Relaxed structures: Fm-3m Pt(100) on P63/mmc Os(10-10)

3 cells of Pt(100) on 2 of Os(10-10), with [011] along [1-210]; the film is strained by +3.4% and −1.9% in the plane and −1.2% along its normal. The learned potential PET-MAD placed the film on the substrate, for up to three pairs of terminations. DFT then relaxed up to 6 Å on each side of the interface, with the rest of the substrate held and the rest of the film rigid, and the same atoms of each slab alone.

The interface (Os20Pt18), relaxed in r2SCAN+rVV10:
38
Lattice="2.7285 0 0 0 8.6295 0 0 0 35.84" pbc="T T F"
Os 0.004 3.238 7.062
Os 0.004 7.552 7.062
Os 1.367 1.079 7.724
Os 1.367 5.394 7.724
Os 1.366 3.235 9.283
Os 1.366 7.55 9.283
Os 0.001 1.079 10.069
Os 0.001 5.394 10.069
Os 0 3.236 11.672
Os 0 7.551 11.672
Os 1.365 1.077 12.448
Os 1.365 5.388 12.46
Os 1.365 7.544 14.039
Os 1.365 3.227 14.054
Os 0.001 1.076 14.802
Os 0.001 5.386 14.842
Os 0 3.209 16.393
Os 0 7.558 16.357
Os 1.365 1.038 17.164
Os 1.365 5.397 17.181
Pt 0 3.949 19.02
Pt 0 6.988 18.971
Pt 0.001 1.211 19.341
Pt 1.365 5.482 21.015
Pt 1.365 8.255 21.122
Pt 1.365 2.705 21.177
Pt 0.001 1.155 23.028
Pt 0.001 6.893 23.046
Pt 0.001 4.083 23.066
Pt 1.366 2.609 24.957
Pt 1.366 5.486 24.957
Pt 1.366 8.362 24.957
Pt 0.003 1.171 26.893
Pt 0.003 4.048 26.893
Pt 0.003 6.924 26.893
Pt 1.369 2.611 28.782
Pt 1.369 5.488 28.782
Pt 1.369 8.365 28.782

The slab of P63/mmc Os(10-10) alone (Os20), relaxed in r2SCAN+rVV10:
20
Lattice="2.7285 0 0 0 8.6295 0 0 0 23.04" pbc="T T F"
Os 0.004 3.238 6.523
Os 0.004 7.552 6.523
Os 1.367 1.079 7.185
Os 1.367 5.394 7.185
Os 1.366 3.235 8.745
Os 1.366 7.55 8.745
Os 0.001 1.079 9.531
Os 0.001 5.394 9.531
Os 0 3.236 11.133
Os 0 7.551 11.133
Os 1.365 1.078 11.91
Os 1.365 5.393 11.91
Os 1.364 3.236 13.494
Os 1.364 7.551 13.494
Os 0 1.078 14.278
Os 0 5.393 14.278
Os 0 3.236 15.861
Os 0 7.551 15.861
Os 1.365 1.079 16.533
Os 1.365 5.394 16.533

The strained slab of Fm-3m Pt(100) alone (Pt18), relaxed in r2SCAN+rVV10:
18
Lattice="2.7285 0 0 0 8.6295 0 0 0 23.04" pbc="T T F"
Pt 0.008 1.118 6.741
Pt 0.008 3.994 6.741
Pt 0.008 6.871 6.741
Pt 1.373 2.556 8.641
Pt 1.373 5.432 8.641
Pt 1.373 8.309 8.641
Pt 0.008 1.117 10.565
Pt 0.008 3.994 10.565
Pt 0.008 6.87 10.565
Pt 1.372 2.555 12.487
Pt 1.372 5.431 12.487
Pt 1.372 8.308 12.487
Pt 0.009 1.117 14.422
Pt 0.009 3.994 14.422
Pt 0.009 6.87 14.422
Pt 1.375 2.557 16.311
Pt 1.375 5.434 16.311
Pt 1.375 8.31 16.311
